Relaxed structures: SrZr0.5Sn0.5O3/SrSnO3 on KTaO3(001)

Each layer is strained to the substrate's lattice, and an alloy is one ordered cell. In a superlattice, the layers' middles were held while the interfaces relaxed.

Bulk SrZr0.5Sn0.5O3, strained in its (001) plane, started from a⁻a⁻c⁺ tilts (SrZr0.5Sn0.5O3), relaxed in r2SCAN:
{"group": "P2_1/c", "cell": {"a": 5.643, "b": 5.643, "c": 10.034, "beta": 124.21}, "sites": [["O", "4e", 0.194, 0.0116, 0.2511], ["O", "4e", 0.238, 0.7035, 0.0305], ["O", "4e", 0.3269, 0.2071, 0.0298], ["Sn", "2d", 0.5, 0, 0.5], ["Sr", "4e", 0.2543, 0.0258, 0.7504], ["Zr", "2a", 0, 0, 0]]}

A superlattice of the two layers (72 O, 18 Sn, 24 Sr and 6 Zr atoms), relaxed in r2SCAN:
120
Lattice="5.643 0 0 0 5.643 0 0.0035 -0.0693 49.6365" pbc="T T T"
O 3.978 1.139 0.172
O 4.49 3.961 0.165
O 0.304 0.045 2.033
Sr 5.624 2.671 2.026
O 2.518 2.87 2.034
Sr 2.841 5.493 2.026
O 3.997 1.171 3.831
O 4.469 3.992 3.832
Sn 5.639 -0.005 4.086
Sn 2.826 2.817 4.087
O 1.179 1.637 4.333
O 1.643 4.458 4.335
Sr 2.793 0.148 6.134
O 3.158 2.757 6.137
Sr 0.029 2.97 6.133
O 5.307 5.579 6.136
O 1.187 1.633 7.92
O 1.635 4.455 7.92
Sn 5.643 0 8.186
Sn 2.821 2.821 8.186
O 4.008 1.188 8.452
O 4.456 4.01 8.452
O 0.343 0.063 10.233
Sr 5.615 2.669 10.233
O 2.478 2.884 10.233
Sr 2.85 5.491 10.233
O 4.008 1.188 12.014
O 4.456 4.01 12.014
Sn 5.643 0 12.279
Sn 2.822 2.821 12.279
O 1.187 1.633 12.545
O 1.635 4.455 12.545
Sr 2.793 0.152 14.326
O 3.165 2.759 14.326
Sr 0.028 2.974 14.326
O 5.3 5.58 14.326
O 1.184 1.635 16.111
O 1.636 4.457 16.11
Sn 5.641 0 16.373
Sn 2.821 2.821 16.374
O 4.005 1.185 16.639
O 4.458 4.007 16.638
O 0.334 0.06 18.421
Sr 5.614 2.67 18.425
O 2.484 2.885 18.422
Sr 2.846 5.492 18.425
O 3.999 1.179 20.222
O 4.462 3.998 20.225
Sn 0.001 -0.003 20.467
Sn 2.816 2.82 20.473
O 1.176 1.641 20.722
O 1.644 4.463 20.726
Sr 2.807 0.142 22.523
O 3.121 2.765 22.524
Sr 0.019 2.959 22.524
O 5.363 5.598 22.516
O 1.147 1.712 24.433
O 1.703 4.513 24.427
Zr 5.628 0.019 24.605
Sn 2.831 2.84 24.598
O 3.93 1.146 24.78
O 4.513 3.941 24.775
O 0.194 -0.005 26.696
Sr 2.799 -0.026 26.691
Sr 0.025 2.813 26.692
O 2.622 2.848 26.674
O 4.547 1.687 28.663
O 3.946 4.53 28.678
Sn 0.008 -0.015 28.77
Zr 2.815 2.804 28.769
O 1.719 1.067 28.863
O 1.086 3.915 28.883
O 5.518 0.01 30.847
Sr 2.851 -0.026 30.858
O 2.943 2.788 30.867
Sr 5.62 2.784 30.861
Zr 5.644 -0.027 32.945
O 1.106 1.713 32.897
Sn 2.823 2.795 32.945
O 1.74 4.511 32.868
O 3.906 1.079 33.021
O 4.539 3.877 32.992
Sr 2.806 -0.04 35.032
Sr 0.019 2.797 35.03
O 2.726 2.815 35.021
O 0.099 5.586 35.041
O 4.562 1.679 37.041
Sn 5.645 -0.037 37.118
Zr 2.823 2.784 37.118
O 3.928 4.524 37.07
O 1.718 1.045 37.165
O 1.085 3.89 37.194
Sr 2.841 -0.035 39.203
O 5.548 -0.017 39.194
O 2.921 2.753 39.214
Sr 5.628 2.771 39.205
O 1.106 1.695 41.232
O 1.741 4.492 41.209
Zr 0.005 -0.044 41.295
Sn 2.821 2.776 41.293
O 3.91 1.064 41.377
O 4.534 3.863 41.355
Sr 2.797 -0.045 43.381
Sr 0.025 2.788 43.379
O 2.69 2.781 43.372
O 0.141 5.569 43.393
O 4.557 1.655 45.354
O 3.935 4.502 45.364
Sn 5.64 -0.052 45.473
Zr 2.831 2.771 45.468
O 1.697 1.048 45.571
O 1.104 3.893 45.581
Sr 2.843 -0.038 47.555
O 3.033 2.732 47.563
Sr 5.621 2.777 47.557
O 5.418 5.568 47.554
O 1.149 1.59 49.418
O 1.678 4.411 49.413
Sn 2.815 2.733 49.619
Sn 0.015 5.555 49.613
